Relaxed structures: Ti2Ta5

A uniaxial stress strained Ti2Ta5 along [11-20]. Positive strain is tensile. Indices refer to the conventional cell of the ordered crystal (R-3m). On the cubic axes of the simpler crystal in which Ti and Ta aren't told apart, [11-20] is of the type <110>. The atoms and the rest of the lattice relaxed, so that the only stress is the imposed one.

Ti2Ta5 (R-3m), -1% uniaxial strain along [11-20], relaxed in r2SCAN (VASP):
{"group": "C2/m", "cell": {"a": 8.096, "b": 4.604, "c": 7.184, "beta": 111.78}, "sites": [["Ta", "2a", 0, 0, 0], ["Ta", "4i", 0.1451, 0, 0.4365], ["Ta", "4i", 0.2123, 0.5, 0.1364], ["Ti", "4i", 0.0703, 0.5, 0.7098]]}

Ti2Ta5 (R-3m), -1% uniaxial strain along [11-20], relaxed in PBEsol (VASP):
{"group": "C2/m", "cell": {"a": 8.017, "b": 4.563, "c": 7.113, "beta": 111.91}, "sites": [["Ta", "2a", 0, 0, 0], ["Ta", "4i", 0.1445, 0, 0.4345], ["Ta", "4i", 0.2129, 0.5, 0.1382], ["Ti", "4i", 0.0705, 0.5, 0.7109]]}

Ti2Ta5 (R-3m), +1% uniaxial strain along [11-20], relaxed in r2SCAN (VASP):
{"group": "C2/m", "cell": {"a": 8.015, "b": 4.697, "c": 7.166, "beta": 112.19}, "sites": [["Ta", "2a", 0, 0, 0], ["Ta", "4i", 0.1458, 0, 0.4364], ["Ta", "4i", 0.2118, 0.5, 0.1364], ["Ti", "4i", 0.0698, 0.5, 0.7102]]}

Ti2Ta5 (R-3m), +2% uniaxial strain along [11-20], relaxed in r2SCAN (VASP):
{"group": "C2/m", "cell": {"a": 7.973, "b": 4.744, "c": 7.163, "beta": 112.43}, "sites": [["Ta", "2a", 0, 0, 0], ["Ta", "4i", 0.1461, 0, 0.4365], ["Ta", "4i", 0.211, 0.5, 0.1363], ["Ti", "4i", 0.0698, 0.5, 0.7103]]}

Ti2Ta5 (R-3m), +2% uniaxial strain along [11-20], relaxed in PBEsol (VASP):
{"group": "C2/m", "cell": {"a": 7.918, "b": 4.702, "c": 7.067, "beta": 112.32}, "sites": [["Ta", "2a", 0, 0, 0], ["Ta", "4i", 0.1453, 0, 0.4347], ["Ta", "4i", 0.2121, 0.5, 0.1378], ["Ti", "4i", 0.0703, 0.5, 0.7114]]}

Ti2Ta5 (R-3m), +2% uniaxial strain along [11-20], other dimensions held, relaxed in r2SCAN (VASP):
{"group": "C2/m", "cell": {"a": 8.055, "b": 4.744, "c": 7.173, "beta": 111.98}, "sites": [["Ta", "2a", 0, 0, 0], ["Ta", "4i", 0.1458, 0, 0.4369], ["Ta", "4i", 0.2112, 0.5, 0.136], ["Ti", "4i", 0.0705, 0.5, 0.7105]]}

Ti2Ta5 (R-3m), +2% uniaxial strain along [11-20], other dimensions held, relaxed in PBEsol (VASP):
{"group": "C2/m", "cell": {"a": 7.984, "b": 4.702, "c": 7.095, "beta": 112.03}, "sites": [["Ta", "2a", 0, 0, 0], ["Ta", "4i", 0.1451, 0, 0.435], ["Ta", "4i", 0.2121, 0.5, 0.1377], ["Ti", "4i", 0.0708, 0.5, 0.7115]]}
